Relaxed structures from a DFT study of an O vacancy near the interface of amorphous SiO2 on amorphous InGaZnO4 (model 2)

They can include metastable forms and reference structures, such as a clean host or a free molecule. Learned potentials proposed many of the starting structures, and made any amorphous part.

A periodic cell (Ga20In20O149Si35Zn20, charge -1, net moment 1 μB), relaxed in HSE06:
244
Lattice="11 0 0 0 11 0 0 0 26.7144" pbc="T T T"
In 8.291 5.63 0.044
O 1.319 6.965 0.037
O 6.94 1.347 0.083
O 3.523 9.096 0.114
In 10.979 9.109 0.088
Zn 8.956 1.125 0.201
O 7.202 3.855 0.52
Zn 10.658 3.426 0.605
O 6.728 6.865 0.719
O 6.833 9.437 0.895
Zn 5.885 0.09 0.999
O 9.722 10.561 0.989
Ga 2.535 10.559 1.103
Zn 2.739 7.648 1.282
O 9.85 7.855 1.332
O 9.439 2.364 1.719
Zn 2.318 2.618 1.722
O 4.002 6.319 1.722
Zn 10.983 6.322 1.738
O 4.216 0.038 1.801
O 1.477 9.18 1.795
O 0.916 4.109 1.959
O 9.116 5.336 2.008
O 1.6 0.898 2.092
In 8.543 9.226 2.269
Zn 10.501 0.783 2.462
In 7.936 3.485 2.643
In 5.773 6.709 2.612
O 3.635 3.418 2.76
O 1.407 6.791 2.992
In 2.927 5.301 3.225
O 6.629 2.045 3.359
O 7.467 7.737 3.424
Ga 4.546 10.272 3.494
O 8.934 10.832 3.542
O 6.827 5.13 3.613
Ga 1.617 8.558 3.65
O 3.535 8.754 3.648
Ga 8.656 6.104 3.79
O 6.345 10.252 3.758
Zn 4.801 2.431 3.905
In 0.169 3.664 3.873
Zn 1.888 0.774 4.194
O 0.182 1.665 4.212
Ga 7.354 0.704 4.425
O 9.232 4.057 4.386
O 4.488 6.298 4.436
O 3.823 0.665 4.461
O 0.88 10.015 4.58
O 1.801 4.483 4.902
Zn 6.882 8.724 5.127
Zn 10.08 0.133 5.162
Ga 5.808 5.16 5.286
O 4.646 3.646 5.507
Ga 3.731 7.75 5.469
O 1.845 7.885 5.533
O 8.61 1.374 5.653
O 5.015 9.071 5.939
In 0.034 6.439 5.999
Ga 2.885 3.585 6.109
O 8.328 9.577 6.116
O 6.613 6.756 6.173
O 6.149 0.98 6.267
O 2.464 1.785 6.37
In 9.025 3.281 6.42
O 7.043 4.241 6.412
In 4.246 0.169 6.522
Ga 1.116 9.506 6.465
O 0.033 0.023 6.897
O 3.933 6.761 7.077
Zn 7.841 0.41 7.29
Zn 6.159 2.713 7.283
O 10.918 3.057 7.341
O 9.423 5.253 7.335
O 2.695 9.947 7.294
Ga 0.921 1.527 7.417
Ga 7.654 5.807 7.385
Zn 5.534 7.808 7.499
O 10.886 8.402 7.513
Ga 9.058 8.86 7.608
O 2.867 4.134 7.846
O 8.052 2.299 8.147
Ga 2.939 5.947 8.354
O 1.079 6.139 8.355
O 8.172 7.454 8.393
O 4.402 0.666 8.623
Zn 10.928 4.585 8.569
O 8.379 10.167 8.791
Zn 3.32 2.541 8.887
O 5.412 3.092 9.026
O 1.626 1.51 9.12
O 7.097 5.329 9.13
O 5.429 8.812 9.059
In 3.549 9.76 9.194
Ga 0.661 7.839 9.277
O 2.578 7.869 9.641
Ga 8.581 2.743 9.829
O 4.081 5.76 9.847
Ga 8.682 6.209 9.828
Ga 5.582 4.675 9.958
Zn 9.832 10.609 10.033
O 0.478 9.604 10.103
O 9.927 1.546 10.218
O 9.444 4.421 10.197
O 10.274 7.139 10.274
In 7.056 8.995 10.268
In 5.263 1.375 10.434
Ga 0.657 2.029 10.56
O 3.709 2.708 10.865
O 1.023 3.81 10.951
O 7.337 2.19 11.121
Ga 3.631 7.126 11.147
O 3.478 10.625 11.092
O 7.843 7.17 11.2
O 6.096 10.659 11.307
O 8.712 9.772 11.532
Ga 2.729 3.945 11.697
O 5.868 4.774 11.794
In 1.563 10.136 11.775
Zn 10.546 4.714 11.927
O 5.246 7.875 11.883
O 0.892 1.118 12.129
In 9.629 7.978 12.249
O 2.942 5.721 12.272
In 7.643 0.439 12.411
O 2.685 8.307 12.356
Zn 6.891 3.416 12.693
In 4.395 9.665 12.739
In 6.646 6.46 12.765
O 10.736 6.338 12.875
Zn 1.418 7.087 13.208
O 0.275 9.083 13.339
O 6.193 1.828 13.497
O 2.633 3.445 13.476
O 10.326 3.455 13.635
O 8.055 4.728 13.591
O 8.123 7.599 13.849
O 2.397 10.545 13.831
O 8.908 0.665 13.915
In 0.972 2.138 13.891
O 5.542 10.477 14.211
In 3.462 5.135 14.268
O 5.271 6.257 14.443
Si 1.11 9.885 14.508
Si 9.164 4.078 14.6
Si 5.601 0.99 14.754
O 0.132 0.08 15.043
O 2.163 6.53 15.106
O 4.162 1.579 15.226
Si 9.501 10.95 15.191
Si 8.149 8.091 15.383
O 9.002 9.444 15.411
O 8.313 3.005 15.476
O 1.638 2.483 15.745
Si 5.292 7.265 15.74
O 4.02 8.26 15.666
O 9.864 4.987 15.775
O 6.591 8.177 15.844
O 1.434 8.944 15.781
O 6.573 1.137 16.058
Si 3.168 2.446 16.125
Si 2.511 7.792 16.069
O 3.871 4.02 16.165
O 9.149 0.742 16.547
Si 7.962 1.826 16.51
O 8.805 7.173 16.521
O 5.092 6.246 16.986
Si 9.403 5.804 17.09
Si 4.657 4.762 17.429
O 2.529 7.508 17.646
O 3.189 1.97 17.659
O 5.934 3.914 17.835
O 7.931 2.38 18.026
O 8.29 5.015 17.957
O 10.57 6.182 18.149
O 0.774 0.782 18.395
Si 7.396 3.805 18.519
O 3.661 4.827 18.672
Si 2.042 1.773 18.765
Si 2.579 7.908 19.205
O 9.907 9.765 19.234
O 1.415 3.179 19.254
Si 10.878 0.052 19.543
O 2.996 9.445 19.451
Si 10.865 6.54 19.705
O 1.142 7.515 19.802
O 2.92 1.076 19.939
O 3.656 7.04 20.021
O 7.331 3.834 20.124
Si 3.8 5.45 20.164
O 9.928 1.127 20.314
O 9.703 7.423 20.423
O 0.124 5.133 20.486
Si 2.579 10.608 20.505
Si 1.261 3.984 20.648
Si 9.316 8.988 20.574
O 0.982 10.528 20.62
O 5.245 5.236 20.774
O 7.725 9.043 20.928
O 2.644 4.742 21.031
Si 6.486 4.42 21.371
Si 9.394 0.589 21.755
O 0.985 2.859 21.772
O 9.837 9.984 21.8
O 7.776 0.521 21.858
O 3.234 10.485 21.943
O 5.872 3.208 22.237
O 7.371 5.438 22.218
Si 7.273 9.99 22.196
O 5.685 9.832 22.288
O 10.018 1.53 22.899
Si 4.436 10.561 22.992
Si 0.447 2.256 23.161
O 8.81 7.391 23.342
O 4.924 1.043 23.387
O 9.639 4.995 23.396
Si 8.268 5.865 23.489
Si 5.323 2.583 23.6
O 7.887 9.722 23.679
O 1.344 1.185 23.993
O 3.952 3.295 24.144
O 0.467 3.468 24.209
O 3.898 9.828 24.308
O 0.945 5.983 24.361
Si 8.887 8.639 24.374
Si 10.773 4.876 24.512
O 6.471 2.794 24.729
O 10.328 9.12 24.843
O 7.526 5.607 24.863
O 3.181 7.317 24.892
Si 4.005 8.633 25.376
Si 2.07 6.295 25.483
O 5.581 8.288 25.467
Si 1.171 1.238 25.622
Si 3.463 3.436 25.677
O 8.164 8.157 25.761
O 2.807 4.886 25.906
O 10.194 4.869 26.042
O 10.745 1.792 26.136
O 2.348 2.32 26.193
O 1.508 10.787 26.241
Si 6.348 2.815 26.352
Si 6.761 8.216 26.542
O 4.745 3.057 26.618

A periodic cell (Ga40In40O299Si70Zn40, charge +2), relaxed in HSE06:
489
Lattice="11 11 0 -11 11 0 0 0 26.7144" pbc="T T T"
In -2.675 5.633 0.037
In -0.055 9.003 0.068
O -7.479 9.14 0.101
Zn -2.15 12.072 0.112
O -4.173 12.322 0.066
O 6.846 12.376 0.143
O 3.548 9.133 0.174
Zn 8.934 12.224 0.174
In -0.052 20.205 0.21
O -3.819 3.868 0.541
O -3.827 14.81 0.522
Zn -0.317 3.538 0.644
Zn -0.492 14.397 0.561
O -4.269 6.832 0.701
O 6.75 6.851 0.739
Zn 5.667 11.08 0.836
O -4.25 9.372 0.933
O 6.7 9.462 0.866
O -1.368 10.505 0.889
Zn -5.196 11.024 0.927
O 9.622 10.616 0.986
Ga -8.474 10.598 1.129
Ga 2.471 10.579 1.192
Zn 2.803 18.681 1.24
Zn 2.687 7.622 1.258
Zn 0.205 17.205 1.34
O -1.209 7.845 1.381
O -1.675 13.305 1.644
O -1.557 2.415 1.716
O 3.975 6.284 1.693
O 4.037 17.327 1.715
Zn 2.285 2.628 1.753
Zn 2.099 13.687 1.792
O 0.789 15.232 1.849
O -1.166 18.98 1.799
O 1.463 20.187 1.774
O 1.41 9.253 1.863
O -6.8 11.021 1.854
O 4.103 11.142 1.881
O -1.84 16.343 1.916
O -1.961 5.31 2.049
O 0.935 4.127 2.06
O -9.417 11.898 2.159
Zn -0.239 6.501 2.314
In -2.52 9.214 2.255
In 8.294 9.544 2.284
Zn -0.63 11.713 2.332
O 1.363 12.006 2.425
Zn -0.492 0.879 2.482
In -3.12 3.435 2.619
In 5.767 6.558 2.572
In -5.177 6.674 2.586
In -3.057 14.461 2.736
O 1.541 6.888 2.925
O 1.45 17.776 2.852
O -7.556 14.354 3.045
O 3.36 14.398 2.985
Ga -1.959 17.823 3.058
In 2.885 5.314 3.221
O 7.474 7.769 3.345
In 2.983 16.385 3.269
O -3.476 7.628 3.453
Ga -6.433 10.251 3.53
Ga 4.574 10.316 3.528
O -2.005 10.821 3.502
O 8.898 11.031 3.542
O -4.381 13.005 3.451
O 6.557 13.097 3.474
O -4.361 15.942 3.508
Ga 1.55 19.539 3.607
O -4.228 5.088 3.662
Ga 1.616 8.624 3.673
O -7.527 8.768 3.705
O 6.389 10.263 3.738
In -0.04 15.546 3.744
Ga -2.452 5.961 3.812
O 3.514 8.836 3.762
O -4.612 10.182 3.791
In 0.124 3.696 3.921
Zn -6.182 13.434 4.004
Zn 4.722 13.448 3.984
O 0.18 1.705 4.266
Zn -9.088 11.841 4.265
Zn 1.91 11.809 4.345
O -1.553 14.384 4.295
O -1.849 4.049 4.391
O 4.473 6.292 4.413
O -0.837 6.619 4.388
O 4.507 17.341 4.427
O -0.86 17.37 4.441
O -7.141 11.632 4.521
Ga -3.659 11.68 4.502
Ga 7.334 11.772 4.527
O 0.878 10.079 4.642
O 3.896 11.647 4.623
O 0.874 21.004 4.578
O 1.599 4.708 5.124
Zn -4.103 8.639 5.125
Zn 6.959 8.633 5.136
O 1.584 15.851 5.084
Zn 10.075 11.095 5.162
Ga -5.149 16.12 5.221
Zn -1.118 10.621 5.266
Ga 5.744 16.154 5.342
Ga 3.742 7.731 5.447
Ga -7.3 7.777 5.456
O 1.782 7.833 5.537
O 4.494 14.713 5.524
O 1.763 18.801 5.501
O -6.361 14.676 5.624
O -2.317 12.146 5.74
O 8.674 12.382 5.73
O -5.959 9.039 5.939
O 5.127 8.979 5.935
O 1.923 12.976 5.935
O -2.476 9.295 5.969
O 8.497 9.477 5.957
Ga 2.695 14.667 6.047
Ga 2.834 3.666 6.149
O 6.644 6.692 6.107
In 0.251 6.368 6.172
O -4.378 6.73 6.168
O -4.802 11.963 6.274
O 6.269 11.954 6.289
O -8.61 12.861 6.291
O -3.817 15.188 6.28
In 0.272 17.431 6.265
In -1.949 3.303 6.436
O -3.979 4.226 6.422
In -1.903 14.156 6.353
Ga 1.115 20.528 6.442
Ga 1.143 9.491 6.505
In -6.688 11.113 6.538
In 4.503 10.933 6.568
O 0.004 10.937 6.939
O -10.96 11.014 6.912
O 3.92 6.768 7.048
O 3.911 17.722 7.022
O -1.47 5.346 7.09
O -1.37 16.288 7.073
O -8.273 9.876 7.24
O 2.763 9.909 7.246
Zn -4.843 13.779 7.223
Ga -3.18 16.767 7.22
Ga -3.276 5.805 7.35
Zn 6.206 13.696 7.335
Ga 0.909 1.542 7.402
O -0.098 3.072 7.42
Zn -3.167 11.479 7.43
Zn 7.984 11.484 7.381
Ga 0.815 12.497 7.398
O -0.075 19.344 7.449
Zn 5.598 7.665 7.513
Zn -5.481 7.756 7.493
O -0.089 8.317 7.475
O -0.203 13.988 7.544
Ga -1.921 19.843 7.544
Ga -1.927 8.793 7.611
O 2.799 15.086 7.82
O 2.837 4.157 7.906
O -2.975 13.333 8.137
O 1.063 6.1 8.214
O 8.07 13.348 8.177
Ga 2.973 16.917 8.349
O 1.086 17.092 8.258
O -2.748 18.379 8.253
Ga 2.967 5.989 8.377
O -2.8 7.392 8.39
O -6.593 11.639 8.599
O 4.433 11.636 8.575
Zn 0.063 4.489 8.749
O -2.63 10.121 8.722
O 8.406 10.13 8.72
Zn -0.042 15.521 8.712
Zn -7.666 13.533 8.879
Zn 3.341 13.531 8.861
O -5.583 8.778 9.032
O 5.449 8.804 8.987
O 1.679 12.453 9.019
O -5.594 14.098 8.973
O 5.39 14.082 9.027
O -3.824 16.286 8.968
O -3.815 5.244 9.086
O -9.345 12.476 9.084
In -7.46 9.737 9.182
In 3.547 9.716 9.184
Ga 0.654 7.829 9.265
Ga 0.672 18.846 9.276
O 2.562 7.773 9.568
O 2.572 18.792 9.579
O 4.199 5.817 9.791
Ga -2.295 6.179 9.844
Ga -2.387 13.71 9.815
O 4.151 16.76 9.792
Ga -2.328 17.208 9.769
Ga -2.395 2.73 9.871
Ga -5.33 15.685 9.874
Ga 5.647 15.667 9.939
O 0.476 9.59 10.047
Zn -1.214 10.566 10.034
Zn 9.795 10.572 10.04
O -1.035 12.502 10.144
O 0.472 20.591 10.066
O -1.052 1.511 10.184
O -1.507 4.404 10.178
O -1.556 15.413 10.159
O -0.717 18.107 10.206
O -0.695 7.095 10.253
In -4.039 8.919 10.353
In 6.948 8.955 10.362
In -5.692 12.391 10.396
In 5.256 12.371 10.435
Ga 0.682 1.98 10.53
Ga 0.703 12.977 10.481
O 1.033 3.807 10.828
O 3.657 13.643 10.836
O -7.281 13.665 10.845
O 1.017 14.798 10.818
Ga 3.687 7.085 11.148
O -7.549 10.574 11.065
O 3.464 10.572 11.055
O -3.639 13.146 11.092
O 7.341 13.171 11.123
O -3.16 18.137 11.142
Ga 3.664 18.092 11.131
O -3.144 7.112 11.202
O -4.935 10.655 11.274
O 6.064 10.669 11.304
O -2.332 9.722 11.501
O 8.663 9.739 11.506
Ga 2.731 3.901 11.666
In 1.545 10.116 11.741
Ga 2.705 14.915 11.659
O -5.034 15.761 11.695
O -5.713 7.883 11.838
O 5.297 7.903 11.844
In -9.452 10.115 11.757
O 5.899 15.754 11.762
Zn -0.455 15.661 11.92
Zn -0.424 4.667 11.954
O 0.909 1.11 12.112
O 0.923 12.115 12.077
O 3.001 5.669 12.227
O 2.977 16.678 12.222
In -1.37 18.952 12.218
In -1.373 7.951 12.261
O 2.699 8.261 12.295
O 2.695 19.261 12.307
In -3.426 11.385 12.451
In 7.595 11.412 12.453
Zn -4.072 14.396 12.659
Zn 6.899 14.399 12.705
O -0.236 6.319 12.842
In -4.335 6.419 12.791
In -6.646 9.65 12.753
In 4.349 9.65 12.772
O -0.242 17.318 12.799
In -4.32 17.415 12.759
Zn 1.443 7.059 13.193
Zn 1.434 18.052 13.187
O 0.286 9.069 13.283
O 0.274 20.067 13.285
O 2.559 3.428 13.432
O 2.58 14.429 13.427
O -4.828 12.85 13.478
O 6.167 12.83 13.493
O -0.682 3.454 13.624
O -2.945 4.724 13.582
O -0.667 14.449 13.606
O -2.924 15.723 13.555
O -2.86 7.582 13.838
O -8.592 10.485 13.802
O 2.412 10.497 13.784
O -2.852 18.577 13.802
In 0.933 2.102 13.901
O -2.069 11.629 13.862
O 8.946 11.678 13.865
In 0.955 13.103 13.88
O -5.412 10.49 14.141
O 5.571 10.475 14.174
In 3.442 5.074 14.268
In 3.449 16.083 14.259
O -5.75 6.235 14.402
O 5.258 6.215 14.377
Si 1.114 9.857 14.474
Si 1.104 20.849 14.48
Si -1.843 4.076 14.608
Si -1.829 15.072 14.586
Si -5.402 11.994 14.739
Si 5.593 11.981 14.759
O -10.861 11.06 15
O 0.143 11.063 14.99
O 2.163 6.502 15.071
O 2.156 17.5 15.063
Si -1.494 10.933 15.162
Si 9.501 10.95 15.158
O -6.854 12.534 15.221
O 4.147 12.539 15.232
O 8.977 9.451 15.342
Si -2.842 19.077 15.342
Si -2.857 8.08 15.378
O -1.99 9.427 15.387
O -2.687 13.983 15.425
O -2.697 2.992 15.46
O -6.999 8.239 15.61
O 4.021 8.228 15.589
O 1.633 2.452 15.732
Si -5.724 7.247 15.705
Si 5.288 7.224 15.681
O 1.43 8.91 15.731
O 1.641 13.454 15.723
O 1.403 19.897 15.74
O -1.152 4.987 15.777
O 6.591 8.13 15.771
O -4.429 8.17 15.785
O -1.143 15.976 15.766
Si 2.518 7.768 16.037
O -4.418 12.129 16.029
O 6.58 12.121 16.045
Si 2.498 18.762 16.038
O 3.859 3.976 16.144
Si -7.844 13.401 16.135
Si 3.16 13.416 16.139
O 3.867 14.992 16.149
O -2.232 7.158 16.523
O -1.84 11.74 16.505
O 9.157 11.739 16.513
Si -3.03 12.822 16.486
Si 7.963 12.818 16.509
O -2.165 18.181 16.479
O -5.916 6.225 16.943
O 5.083 6.205 16.92
Si -1.619 5.797 17.105
Si -1.617 16.802 17.082
Si 4.641 4.736 17.409
Si 4.653 15.746 17.416
O 2.549 7.518 17.612
O 2.524 18.492 17.611
O -7.836 12.941 17.668
O 3.184 12.966 17.675
O -5.095 14.876 17.829
O 5.927 14.896 17.824
O -2.771 16.028 17.904
O -2.723 4.995 17.967
O -3.055 13.388 17.994
O 7.93 13.365 18.024
O -0.454 6.189 18.154
O -0.478 17.164 18.172
O 0.739 0.79 18.42
O 0.795 11.781 18.426
Si -3.618 3.786 18.53
Si -3.622 14.8 18.498
O 3.635 4.842 18.637
O 3.656 15.834 18.655
Si -8.981 12.768 18.787
Si 2.06 12.769 18.808
Si 2.574 7.926 19.175
Si 2.563 18.916 19.168
O 1.41 3.185 19.263
O -1.087 9.788 19.262
O 1.434 14.175 19.294
O -1.141 20.779 19.284
O -8.034 9.457 19.403
O 2.995 9.461 19.424
Si -0.099 11.057 19.578
Si 10.851 11.055 19.573
Si -0.141 6.559 19.706
Si -0.148 17.543 19.717
O 1.13 7.544 19.756
O 1.126 18.522 19.761
O 3.643 7.056 19.994
O -8.107 12.072 19.963
O 2.942 12.072 19.979
O 3.647 18.063 19.986
O -3.699 3.805 20.137
Si 3.797 5.468 20.128
O -3.673 14.825 20.105
Si 3.807 16.477 20.14
O -1.077 1.135 20.368
O -1.297 7.441 20.439
O -1.029 12.147 20.357
O 0.141 5.16 20.491
Si -8.443 10.589 20.495
Si 2.599 10.592 20.52
O 0.138 16.146 20.508
O -1.29 18.43 20.468
Si 1.272 4.005 20.649
Si -1.681 9.006 20.596
O -10.037 10.505 20.626
Si -1.686 19.992 20.636
O 5.262 5.273 20.697
O 1.003 10.523 20.654
Si 1.284 15.006 20.67
O 5.263 16.286 20.732
O -3.273 9.082 20.947
O 2.667 4.75 21.019
O 7.733 9.036 21.038
O 2.669 15.771 21.034
Si -4.511 15.471 21.328
Si 6.467 15.448 21.366
O 0.999 2.891 21.789
O -1.154 9.992 21.833
Si -1.569 11.604 21.79
Si 9.414 11.597 21.815
O 1.026 13.905 21.828
O 9.85 9.989 21.864
O -7.79 10.421 21.934
O -3.188 11.566 21.897
O 3.263 10.412 21.954
O 7.799 11.527 21.967
O -3.598 16.518 22.124
O -3.631 5.453 22.214
Si -3.72 10.04 22.206
O -5.31 9.924 22.293
Si 7.303 9.996 22.301
O -5.144 14.329 22.271
O 5.801 14.296 22.277
O 5.719 9.843 22.428
O -0.947 1.545 22.949
O -0.927 12.526 22.945
Si -6.586 10.629 22.96
Si 4.432 10.591 23.026
Si 0.472 2.296 23.18
Si 0.481 13.284 23.198
O 4.856 12.108 23.343
O -6.193 12.152 23.289
O -1.378 4.993 23.407
O -2.204 7.399 23.356
O -1.408 15.964 23.408
Si -2.754 16.883 23.439
O -2.136 18.386 23.418
Si -2.745 5.872 23.489
Si 5.25 13.633 23.615
Si -5.751 13.664 23.585
O -3.133 9.741 23.698
O 7.93 9.718 23.79
O -9.629 12.241 24.044
O 1.397 12.244 24.067
O 0.494 3.514 24.229
O 3.878 14.314 24.213
O -7.103 14.383 24.178
O 0.913 6.051 24.32
O -7.057 9.938 24.336
O 0.459 14.497 24.262
O 0.909 17.029 24.316
Si -2.127 8.657 24.368
O 3.918 9.947 24.409
Si -0.226 4.914 24.504
Si -0.247 15.908 24.493
Si -2.082 19.621 24.459
O -4.618 13.796 24.746
O 3.184 7.404 24.836
O -0.683 9.134 24.837
O 6.386 13.812 24.768
O -3.579 16.613 24.772
O 3.142 18.412 24.831
O -3.481 5.617 24.875
O -0.644 20.068 24.982
Si -6.998 8.699 25.344
Si 2.037 6.417 25.419
Si 3.999 8.687 25.402
Si 2.053 17.371 25.397
O -5.445 8.27 25.461
O 5.568 8.267 25.473
Si 1.155 1.319 25.66
Si 3.406 3.549 25.704
Si 1.153 12.31 25.677
Si 3.411 14.514 25.739
O -2.842 8.185 25.777
O 2.743 5.003 25.921
O 2.774 15.986 25.91
O -2.81 19.122 25.859
O -0.789 4.914 26.046
O -0.817 15.961 26.047
O -0.315 12.798 26.129
O -0.275 1.862 26.174
O 2.304 2.422 26.267
O -9.518 10.87 26.304
O 2.268 13.436 26.326
O 1.505 10.903 26.378
Si -4.74 13.808 26.362
Si 6.282 13.853 26.383
Si -4.26 8.185 26.526
Si 6.736 8.199 26.549
O 1.308 7.193 26.635
In -2.826 16.526 26.64
O 4.689 14.145 26.695
O -6.32 14.154 26.667
O 1.307 18.066 26.68
